Relaxed structures: Ca2RhPt3

One point defect at a time was put into Ca2RhPt3: Ca vacancy; C interstitial; H interstitial. The perfect cell has 24 atoms. Its lattice was held, and the atoms relaxed.

A neutral Ca vacancy in Ca2RhPt3 (R-3m), 24-atom cell, relaxed in r2SCAN:
{"group": "R3m", "cell": {"a": 10.775, "c": 13.13}, "sites": [["Ca", "3a", 0, 0, 0.6034], ["Ca", "9b", 0.0002, 0.5001, 0.374], ["Ca", "9b", 0.1831, 0.3663, 0.9672], ["Pt", "9b", 0.0836, 0.1671, 0.163], ["Pt", "9b", 0.1643, 0.0821, 0.833], ["Pt", "18c", 0.0019, 0.2545, 0.5018], ["Rh", "3a", 0, 0, 0.9981], ["Rh", "9b", 0.1688, 0.3376, 0.3341]]}

A neutral Ca vacancy in Ca2RhPt3 (R-3m), 24-atom cell, relaxed in PBEsol:
{"group": "R3m", "cell": {"a": 10.708, "c": 13.048}, "sites": [["Ca", "3a", 0, 0, 0.6055], ["Ca", "9b", 0.0002, 0.5001, 0.3739], ["Ca", "9b", 0.1815, 0.363, 0.9664], ["Pt", "9b", 0.0835, 0.167, 0.1637], ["Pt", "9b", 0.1646, 0.0823, 0.8331], ["Pt", "18c", 0.0016, 0.2537, 0.5014], ["Rh", "3a", 0, 0, 0.9985], ["Rh", "9b", 0.1685, 0.3369, 0.334]]}

A neutral C interstitial in Ca2RhPt3 (R-3m), 24-atom cell, relaxed in r2SCAN:
25
Lattice="5.3875 3.1105 -4.3768 0 -6.2209 -4.3768 -5.3875 3.1105 -4.3768" pbc="T T T"
Ca -2.686 -1.54 -9.355
Ca -0.009 3.097 -9.355
Ca 2.71 -1.565 -9.333
Rh -2.622 1.514 -8.715
Ca 0.03 -0.017 -8.199
Pt 1.33 -2.447 -6.7
Pt 2.784 0.071 -6.7
Pt 4.071 -2.35 -6.635
Pt -4.074 -2.31 -6.602
Pt -1.401 -2.343 -6.638
Pt -2.733 -0.001 -6.593
Pt -1.365 2.368 -6.593
Pt 1.328 2.384 -6.638
Pt -0.036 4.683 -6.602
C 1.545 -0.892 -5.543
Ca -0.375 0.216 -4.828
Rh -2.719 -1.545 -4.442
Rh -0.022 3.127 -4.442
Ca 0.021 -3.029 -3.929
Ca 2.634 1.497 -3.929
Ca -2.844 1.642 -3.828
Pt 1.329 -0.768 -2.167
Pt -1.363 -0.739 -2.22
Pt -0.041 1.551 -2.22
Rh -0.039 0.023 -0.039

A neutral C interstitial in Ca2RhPt3 (R-3m), 24-atom cell, relaxed in PBEsol:
25
Lattice="5.3538 3.091 -4.3492 0 -6.182 -4.3492 -5.3538 3.091 -4.3492" pbc="T T T"
Ca 2.692 -1.554 -9.276
Ca -2.671 -1.532 -9.295
Ca -0.009 3.079 -9.295
Rh -2.596 1.499 -8.665
Ca 0.03 -0.018 -8.151
Pt 1.324 -2.426 -6.656
Pt 2.763 0.066 -6.656
Pt -4.046 -2.297 -6.562
Pt -1.388 -2.324 -6.592
Pt 4.046 -2.336 -6.596
Pt -2.716 0 -6.55
Pt -1.358 2.352 -6.55
Pt 1.318 2.364 -6.592
Pt -0.034 4.653 -6.562
C 1.523 -0.879 -5.496
Ca -0.377 0.218 -4.796
Rh -2.704 -1.535 -4.413
Rh -0.023 3.11 -4.413
Ca 0.022 -3.011 -3.904
Ca 2.618 1.486 -3.904
Ca -2.822 1.629 -3.807
Pt 1.319 -0.762 -2.163
Pt -1.356 -0.736 -2.206
Pt -0.04 1.543 -2.206
Rh -0.034 0.02 -0.041

A neutral H interstitial in Ca2RhPt3 (R-3m), 24-atom cell, relaxed in r2SCAN:
25
Lattice="5.3875 3.1105 -4.3768 0 -6.2209 -4.3768 -5.3875 3.1105 -4.3768" pbc="T T T"
Pt 0 -1.504 -10.975
Ca -2.668 -1.583 -9.37
Ca 2.695 -1.494 -9.32
Ca 0.032 3.18 -9.31
Rh -0.002 -3.057 -8.785
Ca -0.007 0.057 -8.242
H -3.093 0.222 -8.16
Pt 0.032 -4.609 -6.596
Pt -4.026 -2.309 -6.56
Pt -1.331 -2.301 -6.574
Pt 1.361 -2.261 -6.638
Pt 4.058 -2.266 -6.62
Pt 2.719 0.077 -6.588
Pt -1.328 2.381 -6.594
Pt 1.361 2.389 -6.585
Pt -2.681 0.022 -6.511
Ca 0.03 0.063 -4.93
Rh 2.705 -1.457 -4.458
Rh 0.034 -6.157 -4.399
Rh -2.661 -1.47 -4.377
Ca -0.02 -3.064 -3.872
Ca 2.714 1.64 -3.871
Ca -2.669 1.604 -3.836
Pt -1.321 -0.715 -2.195
Pt 1.372 -0.714 -2.199

A neutral H interstitial in Ca2RhPt3 (R-3m), 24-atom cell, relaxed in PBEsol:
25
Lattice="5.3538 3.091 -4.3492 0 -6.182 -4.3492 -5.3538 3.091 -4.3492" pbc="T T T"
Pt 0.005 -1.494 -10.905
Ca -2.648 -1.568 -9.307
Ca 2.677 -1.489 -9.261
Ca 0.037 3.16 -9.252
Rh 0.005 -3.037 -8.728
Ca 0 0.057 -8.189
H -3.132 0.221 -8.116
Pt 0.033 -4.581 -6.553
Pt 1.356 -2.253 -6.586
Pt 4.035 -2.255 -6.574
Pt -3.998 -2.29 -6.525
Pt -1.319 -2.285 -6.534
Pt -2.657 0.027 -6.478
Pt 2.702 0.074 -6.547
Pt -1.315 2.368 -6.549
Pt 1.355 2.374 -6.545
Ca 0.034 0.061 -4.899
Rh 0.034 -6.119 -4.371
Rh -2.645 -1.465 -4.354
Rh 2.697 -1.443 -4.421
Ca -0.037 -3.047 -3.848
Ca -2.649 1.595 -3.814
Ca 2.7 1.627 -3.846
Pt -1.312 -0.711 -2.184
Pt 1.365 -0.71 -2.186
